Relaxed structures from a DFT study of CH3F adsorbed on Si-terminated NiSi2(111)

They can include metastable forms and reference structures, such as a clean host or a free molecule. Learned potentials proposed many of the starting structures, and made any amorphous part.

A slab (CFH3Ni36Si72), relaxed in rev-vdW-DF2 with the first 54 atoms held:
113
Lattice="11.5344 0 0 -5.7672 9.9891 0 0 0 27.5" pbc="T T F"
Si 0 2.22 6
Si 3.845 2.22 6
Si 7.69 2.22 6
Si -1.922 5.55 6
Si 1.922 5.55 6
Si 5.767 5.55 6
Si -3.845 8.879 6
Si 0 8.879 6
Si 3.845 8.879 6
Ni 1.922 1.11 6.785
Ni 5.767 1.11 6.785
Ni 9.612 1.11 6.785
Ni 0 4.44 6.785
Ni 3.845 4.44 6.785
Ni 7.69 4.44 6.785
Ni -1.922 7.769 6.785
Ni 1.922 7.769 6.785
Ni 5.767 7.769 6.785
Si 0 0 7.57
Si 3.845 0 7.57
Si 7.69 0 7.57
Si -1.922 3.33 7.57
Si 1.922 3.33 7.57
Si 5.767 3.33 7.57
Si -3.845 6.659 7.57
Si 0 6.659 7.57
Si 3.845 6.659 7.57
Si 1.922 1.11 9.139
Si 5.767 1.11 9.139
Si 9.612 1.11 9.139
Si 0 4.44 9.139
Si 3.845 4.44 9.139
Si 7.69 4.44 9.139
Si -1.922 7.769 9.139
Si 1.922 7.769 9.139
Si 5.767 7.769 9.139
Ni 0 0 9.924
Ni 3.845 0 9.924
Ni 7.69 0 9.924
Ni -1.922 3.33 9.924
Ni 1.922 3.33 9.924
Ni 5.767 3.33 9.924
Ni -3.845 6.659 9.924
Ni 0 6.659 9.924
Ni 3.845 6.659 9.924
Si 0 2.22 10.709
Si 3.845 2.22 10.709
Si 7.69 2.22 10.709
Si -1.922 5.55 10.709
Si 1.922 5.55 10.709
Si 5.767 5.55 10.709
Si -3.845 8.879 10.709
Si 0 8.879 10.709
Si 3.845 8.879 10.709
Si -1.888 3.309 12.271
Si 1.957 3.31 12.271
Si 5.801 3.309 12.271
Si -3.811 6.64 12.271
Si 0.035 6.64 12.271
Si 3.878 6.64 12.271
Si -5.733 9.97 12.271
Si -1.888 9.97 12.271
Si 1.956 9.969 12.272
Ni 0.037 2.199 13.065
Ni 3.881 2.199 13.065
Ni 7.727 2.199 13.064
Ni -1.885 5.528 13.062
Ni 1.959 5.528 13.066
Ni 5.803 5.528 13.062
Ni -3.808 8.859 13.063
Ni 0.037 8.858 13.066
Ni 3.882 8.858 13.066
Si 7.729 4.418 13.85
Si 1.962 1.087 13.851
Si 5.807 1.087 13.851
Si 9.651 1.087 13.851
Si 0.039 4.417 13.851
Si 3.884 4.417 13.851
Si -1.884 7.746 13.851
Si 1.962 7.746 13.852
Si 5.807 7.746 13.851
Si 0.055 2.188 15.444
Si 3.901 2.188 15.444
Si 7.745 2.189 15.443
Si -1.863 5.515 15.44
Si 1.978 5.518 15.445
Si 5.818 5.515 15.44
Si 0.054 8.846 15.444
Si 3.901 8.846 15.444
Si -3.789 8.851 15.441
Ni 1.978 1.079 16.159
Ni 5.824 1.078 16.158
Ni 9.667 1.078 16.158
Ni 0.056 4.407 16.159
Ni 3.9 4.407 16.159
Ni 7.745 4.409 16.157
Ni -1.87 7.735 16.159
Ni 1.978 7.737 16.16
Ni 5.826 7.735 16.159
Si -1.868 3.299 16.885
Si 1.978 3.298 16.882
Si 5.824 3.299 16.885
Si -3.79 6.622 16.869
Si 0.053 6.627 16.886
Si 3.902 6.627 16.887
Si -5.713 9.957 16.882
Si -1.866 9.957 16.882
Si 1.978 9.957 16.88
H -3.001 8.789 19.661
H -4.794 8.717 19.843
F -3.812 6.929 19.875
C -3.836 8.299 20.183
H -3.729 8.41 21.27

A slab (CFH3Ni36Si72), relaxed in rev-vdW-DF2 with the first 54 atoms held:
113
Lattice="11.5344 0 0 -5.7672 9.9891 0 0 0 27.5" pbc="T T F"
Si 0 2.22 6
Si 3.845 2.22 6
Si 7.69 2.22 6
Si -1.922 5.55 6
Si 1.922 5.55 6
Si 5.767 5.55 6
Si -3.845 8.879 6
Si 0 8.879 6
Si 3.845 8.879 6
Ni 1.922 1.11 6.785
Ni 5.767 1.11 6.785
Ni 9.612 1.11 6.785
Ni 0 4.44 6.785
Ni 3.845 4.44 6.785
Ni 7.69 4.44 6.785
Ni -1.922 7.769 6.785
Ni 1.922 7.769 6.785
Ni 5.767 7.769 6.785
Si 0 0 7.57
Si 3.845 0 7.57
Si 7.69 0 7.57
Si -1.922 3.33 7.57
Si 1.922 3.33 7.57
Si 5.767 3.33 7.57
Si -3.845 6.659 7.57
Si 0 6.659 7.57
Si 3.845 6.659 7.57
Si 1.922 1.11 9.139
Si 5.767 1.11 9.139
Si 9.612 1.11 9.139
Si 0 4.44 9.139
Si 3.845 4.44 9.139
Si 7.69 4.44 9.139
Si -1.922 7.769 9.139
Si 1.922 7.769 9.139
Si 5.767 7.769 9.139
Ni 0 0 9.924
Ni 3.845 0 9.924
Ni 7.69 0 9.924
Ni -1.922 3.33 9.924
Ni 1.922 3.33 9.924
Ni 5.767 3.33 9.924
Ni -3.845 6.659 9.924
Ni 0 6.659 9.924
Ni 3.845 6.659 9.924
Si 0 2.22 10.709
Si 3.845 2.22 10.709
Si 7.69 2.22 10.709
Si -1.922 5.55 10.709
Si 1.922 5.55 10.709
Si 5.767 5.55 10.709
Si -3.845 8.879 10.709
Si 0 8.879 10.709
Si 3.845 8.879 10.709
Si -1.888 3.31 12.272
Si 1.957 3.311 12.271
Si 5.801 3.31 12.272
Si -3.811 6.64 12.271
Si 0.034 6.64 12.271
Si 3.879 6.64 12.271
Si -5.732 9.969 12.271
Si -1.889 9.97 12.271
Si 1.957 9.969 12.272
Ni 0.037 2.199 13.064
Ni 3.881 2.199 13.064
Ni 7.726 2.199 13.065
Ni -1.885 5.528 13.064
Ni 1.96 5.529 13.066
Ni 5.804 5.529 13.064
Ni -3.808 8.858 13.066
Ni 0.037 8.857 13.063
Ni 3.882 8.857 13.063
Si 5.806 1.087 13.849
Si 9.651 1.087 13.849
Si 1.962 1.088 13.851
Si 0.04 4.417 13.85
Si 3.885 4.417 13.852
Si 7.729 4.417 13.85
Si -1.883 7.747 13.851
Si 1.962 7.748 13.852
Si 5.806 7.746 13.851
Si 0.056 2.188 15.442
Si 3.9 2.188 15.443
Si 7.745 2.189 15.445
Si -1.867 5.518 15.442
Si 1.979 5.519 15.444
Si 5.822 5.517 15.443
Si -3.789 8.848 15.445
Si 0.054 8.847 15.441
Si 3.902 8.847 15.441
Ni 1.978 1.078 16.159
Ni 5.822 1.077 16.154
Ni 9.668 1.077 16.155
Ni 0.057 4.408 16.157
Ni 3.901 4.407 16.16
Ni 7.745 4.408 16.157
Ni -1.867 7.737 16.159
Ni 1.978 7.739 16.16
Ni 5.823 7.737 16.159
Si -1.868 3.299 16.876
Si 1.979 3.298 16.882
Si 5.825 3.295 16.887
Si -3.79 6.627 16.883
Si 0.056 6.628 16.882
Si 3.901 6.628 16.883
Si -5.713 9.958 16.883
Si -1.865 9.958 16.883
Si 1.976 9.96 16.879
F 7.737 1.779 19.586
H 9.613 1.005 19.784
C 8.947 1.716 20.294
H 9.399 2.718 20.302
H 8.732 1.381 21.317

A slab (CFH3Ni36Si72), relaxed in rev-vdW-DF2 with the first 54 atoms held:
113
Lattice="11.5344 0 0 -5.7672 9.9891 0 0 0 27.5" pbc="T T F"
Si 0 2.22 6
Si 3.845 2.22 6
Si 7.69 2.22 6
Si -1.922 5.55 6
Si 1.922 5.55 6
Si 5.767 5.55 6
Si -3.845 8.879 6
Si 0 8.879 6
Si 3.845 8.879 6
Ni 1.922 1.11 6.785
Ni 5.767 1.11 6.785
Ni 9.612 1.11 6.785
Ni 0 4.44 6.785
Ni 3.845 4.44 6.785
Ni 7.69 4.44 6.785
Ni -1.922 7.769 6.785
Ni 1.922 7.769 6.785
Ni 5.767 7.769 6.785
Si 0 0 7.57
Si 3.845 0 7.57
Si 7.69 0 7.57
Si -1.922 3.33 7.57
Si 1.922 3.33 7.57
Si 5.767 3.33 7.57
Si -3.845 6.659 7.57
Si 0 6.659 7.57
Si 3.845 6.659 7.57
Si 1.922 1.11 9.139
Si 5.767 1.11 9.139
Si 9.612 1.11 9.139
Si 0 4.44 9.139
Si 3.845 4.44 9.139
Si 7.69 4.44 9.139
Si -1.922 7.769 9.139
Si 1.922 7.769 9.139
Si 5.767 7.769 9.139
Ni 0 0 9.924
Ni 3.845 0 9.924
Ni 7.69 0 9.924
Ni -1.922 3.33 9.924
Ni 1.922 3.33 9.924
Ni 5.767 3.33 9.924
Ni -3.845 6.659 9.924
Ni 0 6.659 9.924
Ni 3.845 6.659 9.924
Si 0 2.22 10.709
Si 3.845 2.22 10.709
Si 7.69 2.22 10.709
Si -1.922 5.55 10.709
Si 1.922 5.55 10.709
Si 5.767 5.55 10.709
Si -3.845 8.879 10.709
Si 0 8.879 10.709
Si 3.845 8.879 10.709
Si -1.888 3.31 12.272
Si 1.957 3.31 12.271
Si 5.801 3.31 12.271
Si -3.811 6.64 12.272
Si 0.034 6.64 12.272
Si 3.879 6.64 12.271
Si -5.734 9.97 12.271
Si -1.888 9.97 12.271
Si 1.957 9.97 12.271
Ni 0.037 2.198 13.064
Ni 3.882 2.198 13.066
Ni 7.726 2.198 13.064
Ni -1.886 5.528 13.065
Ni 1.96 5.528 13.064
Ni 5.804 5.528 13.064
Ni -3.809 8.859 13.063
Ni 0.037 8.859 13.063
Ni 3.881 8.858 13.066
Si 0.039 4.417 13.85
Si 7.729 4.417 13.85
Si -1.883 7.747 13.848
Si 1.961 1.087 13.851
Si 5.807 1.087 13.852
Si 9.651 1.088 13.852
Si 3.884 4.417 13.851
Si 1.961 7.746 13.851
Si 5.807 7.747 13.851
Si 0.055 2.188 15.443
Si 3.9 2.187 15.445
Si 7.745 2.188 15.443
Si -1.867 5.517 15.445
Si 1.979 5.517 15.442
Si 5.822 5.518 15.442
Si -3.79 8.848 15.441
Si 0.056 8.848 15.441
Si 3.9 8.848 15.445
Ni 1.978 1.078 16.159
Ni 5.823 1.078 16.159
Ni 9.668 1.079 16.16
Ni 0.056 4.407 16.155
Ni 3.9 4.407 16.158
Ni 7.745 4.407 16.156
Ni -1.867 7.738 16.152
Ni 1.977 7.737 16.159
Ni 5.823 7.737 16.158
Si -1.867 3.301 16.887
Si 1.977 3.298 16.883
Si 5.823 3.298 16.883
Si -3.788 6.625 16.879
Si 0.054 6.625 16.879
Si 3.9 6.627 16.883
Si -5.712 9.957 16.883
Si -1.867 9.956 16.882
Si 1.978 9.957 16.883
F -1.825 5.88 19.621
H -1.032 7.733 19.934
H -2.829 7.615 19.992
C -1.885 7.123 20.267
H -1.839 6.953 21.351

A slab (CFH3Ni36Si72), relaxed in rev-vdW-DF2 with the first 54 atoms held:
113
Lattice="11.5344 0 0 -5.7672 9.9891 0 0 0 27.5" pbc="T T F"
Si 0 2.22 6
Si 3.845 2.22 6
Si 7.69 2.22 6
Si -1.922 5.55 6
Si 1.922 5.55 6
Si 5.767 5.55 6
Si -3.845 8.879 6
Si 0 8.879 6
Si 3.845 8.879 6
Ni 1.922 1.11 6.785
Ni 5.767 1.11 6.785
Ni 9.612 1.11 6.785
Ni 0 4.44 6.785
Ni 3.845 4.44 6.785
Ni 7.69 4.44 6.785
Ni -1.922 7.769 6.785
Ni 1.922 7.769 6.785
Ni 5.767 7.769 6.785
Si 0 0 7.57
Si 3.845 0 7.57
Si 7.69 0 7.57
Si -1.922 3.33 7.57
Si 1.922 3.33 7.57
Si 5.767 3.33 7.57
Si -3.845 6.659 7.57
Si 0 6.659 7.57
Si 3.845 6.659 7.57
Si 1.922 1.11 9.139
Si 5.767 1.11 9.139
Si 9.612 1.11 9.139
Si 0 4.44 9.139
Si 3.845 4.44 9.139
Si 7.69 4.44 9.139
Si -1.922 7.769 9.139
Si 1.922 7.769 9.139
Si 5.767 7.769 9.139
Ni 0 0 9.924
Ni 3.845 0 9.924
Ni 7.69 0 9.924
Ni -1.922 3.33 9.924
Ni 1.922 3.33 9.924
Ni 5.767 3.33 9.924
Ni -3.845 6.659 9.924
Ni 0 6.659 9.924
Ni 3.845 6.659 9.924
Si 0 2.22 10.709
Si 3.845 2.22 10.709
Si 7.69 2.22 10.709
Si -1.922 5.55 10.709
Si 1.922 5.55 10.709
Si 5.767 5.55 10.709
Si -3.845 8.879 10.709
Si 0 8.879 10.709
Si 3.845 8.879 10.709
Si -1.889 3.31 12.271
Si 1.956 3.31 12.272
Si 5.802 3.309 12.271
Si -3.811 6.639 12.271
Si 0.034 6.64 12.272
Si 3.879 6.639 12.272
Si -5.733 9.969 12.271
Si -1.889 9.969 12.271
Si 1.956 9.97 12.271
Ni 0.036 2.198 13.064
Ni 3.882 2.198 13.064
Ni 7.726 2.199 13.066
Ni -1.886 5.528 13.064
Ni 1.959 5.528 13.065
Ni 5.805 5.528 13.063
Ni -3.808 8.857 13.066
Ni 0.036 8.858 13.064
Ni 3.882 8.858 13.063
Si 1.961 1.087 13.85
Si 3.884 4.417 13.849
Si 1.961 7.747 13.849
Si 5.806 1.087 13.851
Si 9.651 1.087 13.851
Si 0.038 4.417 13.85
Si 7.729 4.417 13.851
Si -1.883 7.746 13.852
Si 5.805 7.746 13.852
Si 0.054 2.187 15.442
Si 3.901 2.187 15.442
Si 7.744 2.187 15.445
Si -1.867 5.518 15.443
Si 1.977 5.518 15.445
Si 5.823 5.516 15.441
Si -3.79 8.845 15.444
Si 0.054 8.847 15.443
Si 3.9 8.848 15.441
Ni 1.978 1.076 16.157
Ni 5.822 1.077 16.159
Ni 9.667 1.078 16.159
Ni 0.054 4.407 16.157
Ni 3.901 4.407 16.155
Ni 7.745 4.407 16.159
Ni -1.867 7.736 16.16
Ni 1.977 7.738 16.154
Ni 5.821 7.736 16.16
Si -1.867 3.298 16.883
Si 1.976 3.297 16.875
Si 5.821 3.298 16.883
Si -3.79 6.627 16.883
Si 0.058 6.626 16.887
Si 3.896 6.627 16.88
Si -5.713 9.956 16.882
Si -1.867 9.956 16.882
Si 1.977 9.955 16.883
F 2.31 5.676 19.587
H 3.939 4.468 19.794
H 2.354 3.759 20.278
C 2.978 4.664 20.291
H 3.138 5.007 21.323

A slab (CFH3Ni36Si72), relaxed in rev-vdW-DF2 with the first 54 atoms held:
113
Lattice="11.5344 0 0 -5.7672 9.9891 0 0 0 27.5" pbc="T T F"
Si 0 2.22 6
Si 3.845 2.22 6
Si 7.69 2.22 6
Si -1.922 5.55 6
Si 1.922 5.55 6
Si 5.767 5.55 6
Si -3.845 8.879 6
Si 0 8.879 6
Si 3.845 8.879 6
Ni 1.922 1.11 6.785
Ni 5.767 1.11 6.785
Ni 9.612 1.11 6.785
Ni 0 4.44 6.785
Ni 3.845 4.44 6.785
Ni 7.69 4.44 6.785
Ni -1.922 7.769 6.785
Ni 1.922 7.769 6.785
Ni 5.767 7.769 6.785
Si 0 0 7.57
Si 3.845 0 7.57
Si 7.69 0 7.57
Si -1.922 3.33 7.57
Si 1.922 3.33 7.57
Si 5.767 3.33 7.57
Si -3.845 6.659 7.57
Si 0 6.659 7.57
Si 3.845 6.659 7.57
Si 1.922 1.11 9.139
Si 5.767 1.11 9.139
Si 9.612 1.11 9.139
Si 0 4.44 9.139
Si 3.845 4.44 9.139
Si 7.69 4.44 9.139
Si -1.922 7.769 9.139
Si 1.922 7.769 9.139
Si 5.767 7.769 9.139
Ni 0 0 9.924
Ni 3.845 0 9.924
Ni 7.69 0 9.924
Ni -1.922 3.33 9.924
Ni 1.922 3.33 9.924
Ni 5.767 3.33 9.924
Ni -3.845 6.659 9.924
Ni 0 6.659 9.924
Ni 3.845 6.659 9.924
Si 0 2.22 10.709
Si 3.845 2.22 10.709
Si 7.69 2.22 10.709
Si -1.922 5.55 10.709
Si 1.922 5.55 10.709
Si 5.767 5.55 10.709
Si -3.845 8.879 10.709
Si 0 8.879 10.709
Si 3.845 8.879 10.709
Si -1.888 3.309 12.272
Si 1.957 3.309 12.271
Si 5.801 3.309 12.271
Si -3.81 6.639 12.272
Si 0.034 6.639 12.272
Si 3.879 6.64 12.271
Si -5.733 9.969 12.271
Si -1.888 9.969 12.271
Si 1.957 9.969 12.271
Ni 0.038 2.198 13.064
Ni 3.882 2.198 13.066
Ni 7.727 2.197 13.064
Ni -1.885 5.528 13.065
Ni 1.96 5.528 13.064
Ni 5.804 5.528 13.063
Ni -3.808 8.858 13.063
Ni 0.037 8.858 13.064
Ni 3.883 8.858 13.066
Si 7.729 4.416 13.849
Si -1.883 7.746 13.85
Si 1.963 7.746 13.85
Si 1.962 1.087 13.851
Si 5.807 1.087 13.851
Si 9.652 1.088 13.852
Si 0.04 4.416 13.85
Si 3.885 4.417 13.851
Si 5.808 7.746 13.852
Si 0.056 2.187 15.443
Si 3.901 2.187 15.445
Si 7.746 2.187 15.442
Si -1.866 5.516 15.445
Si 1.98 5.517 15.442
Si 5.822 5.516 15.441
Si -3.788 8.848 15.441
Si 0.056 8.847 15.442
Si 3.902 8.847 15.444
Ni 1.979 1.077 16.159
Ni 5.824 1.077 16.159
Ni 9.669 1.079 16.16
Ni 0.057 4.406 16.157
Ni 3.901 4.407 16.159
Ni 7.745 4.406 16.154
Ni -1.866 7.737 16.156
Ni 1.98 7.737 16.157
Ni 5.825 7.736 16.159
Si -1.867 3.3 16.886
Si 1.978 3.297 16.883
Si 5.825 3.298 16.884
Si -3.787 6.624 16.881
Si 0.058 6.626 16.875
Si 3.902 6.627 16.882
Si -5.711 9.957 16.883
Si -1.867 9.955 16.884
Si 1.979 9.957 16.882
F -2.23 5.604 19.566
H -1.762 7.57 19.826
H -0.494 6.38 20.301
C -1.571 6.598 20.304
H -1.965 6.586 21.329
